Relaxed surfaces of NaSi (C2/c)

Miller indices refer to the conventional cell with roughly a = 12.1 Å, b = 6.5 Å, c = 11.0 Å, beta = 119.0°. A slab's termination, or an adsorbate's site, needn't be the most stable one. Unless it was free, the lattice is the bulk crystal's, which may come from another functional.

A (100) slab (16 Na and 16 Si atoms), relaxed in r2SCAN+rVV10:
32
Lattice="6.3497 0 0 0 11.0075 0 0 0 23.2041" pbc="T T F"
Na 0.79 3.92 7.412
Na 5.56 9.424 7.412
Na 4.175 1.871 7.715
Na 2.175 7.375 7.715
Si 3.603 4.765 7.927
Si 2.747 10.268 7.927
Si 1.058 0.893 8.115
Si 5.291 6.396 8.115
Si 5.303 4.434 9.619
Si 1.047 9.938 9.619
Si 2.644 0.64 9.944
Si 3.706 6.143 9.944
Na 5.866 1.501 10.462
Na 2.119 3.615 10.476
Na 0.484 7.005 10.462
Na 4.231 9.119 10.476
Na 3.658 1.29 12.742
Na 5.293 4.68 12.728
Na 2.691 6.794 12.742
Na 1.056 10.184 12.728
Si 0.531 2.152 13.261
Si 5.818 7.655 13.261
Si 2.128 3.861 13.585
Si 4.222 9.365 13.585
Si 2.117 1.898 15.09
Si 4.233 7.402 15.09
Si 0.428 3.53 15.278
Si 5.921 9.034 15.278
Na 5.35 0.92 15.489
Na 1 6.424 15.489
Na 3.965 4.375 15.792
Na 2.385 9.879 15.792

A (201) slab (24 Na and 24 Si atoms), relaxed in r2SCAN+rVV10 with the first 20 atoms held:
48
Lattice="6.3497 0 0 3.1749 14.7881 0 0 0 28.5237" pbc="T T F"
Na 2.094 4.706 12.019
Si 2.87 11.954 12.095
Si 3.479 7.351 12.47
Na 4.255 14.599 12.546
Si 7.564 13.416 12.978
Na 6.92 7.973 13.196
Na 3.745 1.68 13.348
Si 7.564 11.025 13.566
Na 4.255 9.842 13.998
Si 6.654 2.301 14.074
Si 2.87 12.487 14.45
Na 5.269 4.946 14.525
Si 1.961 3.763 14.957
Na 5.779 13.108 15.176
Na 2.604 6.815 15.327
Si 1.961 1.372 15.546
Na 5.269 0.189 15.978
Si 6.045 7.437 16.053
Si 6.654 2.834 16.429
Na 7.43 10.082 16.505
Na 5.813 1.475 7.388
Si 2.942 1.541 8.223
Na 4.076 4.255 8.906
Si 1.314 3.132 8.976
Na 7.063 6.246 9.399
Si 1.169 0.713 9.59
Si 3.525 6.893 10.069
Na 7.789 14.519 10.168
Si 2.772 2.135 10.603
Na 2.194 9.428 10.785
Si 5.159 8.321 10.988
Na 5.851 2.842 11.206
Na 5.644 11.414 11.386
Si 5.158 5.928 11.58
Si 4.366 8.861 16.944
Na 3.881 3.374 17.137
Na 3.674 11.947 17.318
Si 4.366 6.467 17.535
Na 7.33 5.36 17.739
Si 6.752 12.653 17.92
Na 1.735 0.269 18.356
Si 5.999 7.895 18.455
Si 8.356 14.076 18.934
Na 2.462 8.542 19.125
Si 8.211 11.657 19.548
Na 5.448 10.533 19.618
Si 6.582 13.248 20.301
Na 3.711 13.313 21.136

A (11-1) slab (16 Na and 16 Si atoms), relaxed in r2SCAN+rVV10 with the first 14 atoms held:
32
Lattice="6.7938 0 0 0.696 10.2658 0 0 0 24.5181" pbc="T T F"
Na 3.143 9.692 10.507
Si 3.442 6.211 10.57
Si 6.304 9.622 10.593
Si 4.59 1.54 10.749
Na 2.16 3.337 11.033
Na 5.719 4.277 11.358
Na 1.123 7.339 11.778
Na 4.955 7.905 12.74
Na 6.457 0.701 13.16
Na 3.221 1.641 13.486
Si 0.791 3.438 13.77
Si 6.567 5.622 13.925
Si 2.635 9.033 13.948
Na 2.934 5.552 14.011
Na 1.284 9.656 7.632
Na 2.659 2.442 8.24
Na 6.005 3.561 8.196
Si 3.606 5.215 8.357
Si 4.904 0.487 8.593
Si 2.636 7.347 8.568
Na 5.724 7.314 8.762
Si 1.419 5.468 9.349
Si 6.831 1.322 9.934
Si 5.344 3.657 14.584
Si 4.658 9.776 15.169
Na 7.147 7.93 15.756
Si 0.477 4.491 15.926
Si 3.441 7.897 15.95
Si 2.472 10.028 16.161
Na 6.17 1.417 16.322
Na 2.722 2.536 16.278
Na 4.793 5.587 16.886

A (001) slab (16 Na and 16 Si atoms), relaxed in r2SCAN+rVV10:
32
Lattice="6.3497 0 0 -3.1749 6.0063 0 0 0 33.4736" pbc="T T F"
Na 2.52 2.199 7.688
Si -0.357 1.74 8.218
Na -1.705 5.066 8.584
Si 4.317 0.162 8.838
Si 4.446 2.382 9.962
Si -0.325 0.667 10.426
Na 0.986 3.536 10.47
Na 2.63 0.735 11.461
Na 3.731 4.434 12.257
Na 5.301 1.57 13.248
Si 0.275 4.432 13.262
Si 1.949 2.766 13.715
Si 1.955 4.943 14.866
Na 2.064 0.114 15.321
Si 0.311 3.259 15.37
Na 3.747 3.243 16.291
Na 5.777 0.981 17.183
Si 2.864 0.965 18.103
Na 1.111 4.111 18.153
Si -1.955 5.288 18.607
Si 1.226 1.458 19.759
Na 4.224 2.654 20.226
Si -0.275 5.799 20.211
Na 2.619 5.797 21.216
Na 0.545 3.489 22.013
Na 2.189 0.689 23.004
Si 3.5 3.557 23.048
Si 5.079 1.842 23.512
Si -1.142 4.062 24.636
Na 1.705 5.165 24.889
Si 3.532 2.485 25.255
Na 0.655 2.025 25.786

A (100) slab (24 Na and 24 Si atoms), relaxed in r2SCAN+rVV10 with the first 16 atoms held:
48
Lattice="6.3497 0 0 0 11.0075 0 0 0 28.5224" pbc="T T F"
Na 5.269 4.71 12.728
Na 1.081 10.214 12.728
Na 3.745 1.239 12.804
Na 2.604 6.743 12.804
Si 0.305 2.08 13.258
Si 6.045 7.584 13.258
Si 1.961 3.762 13.557
Si 4.389 9.265 13.557
Si 1.961 1.742 14.966
Si 4.389 7.246 14.966
Si 0.305 3.424 15.264
Si 6.045 8.928 15.264
Na 3.745 4.265 15.718
Na 2.604 9.769 15.718
Na 5.269 0.794 15.794
Na 1.081 6.297 15.794
Na 0.777 3.93 7.413
Na 5.573 9.434 7.413
Na 4.147 1.891 7.713
Na 2.203 7.394 7.713
Si 3.574 4.778 7.947
Si 2.776 10.282 7.947
Si 1.084 0.902 8.135
Si 5.266 6.406 8.135
Si 5.292 4.425 9.614
Si 1.057 9.929 9.614
Si 2.649 0.628 9.982
Si 3.701 6.132 9.982
Na 5.816 1.473 10.428
Na 0.534 6.977 10.428
Na 2.093 3.587 10.472
Na 4.256 9.091 10.472
Na 2.093 1.917 18.051
Na 5.816 4.03 18.094
Na 4.256 7.421 18.051
Na 0.534 9.534 18.094
Si 2.649 4.875 18.54
Si 3.701 10.379 18.54
Si 5.292 1.079 18.909
Si 1.057 6.583 18.909
Si 1.084 4.602 20.388
Si 5.266 10.105 20.388
Si 3.574 0.725 20.575
Si 2.776 6.229 20.575
Na 4.147 3.613 20.81
Na 2.203 9.117 20.81
Na 0.777 1.573 21.11
Na 5.573 7.077 21.11
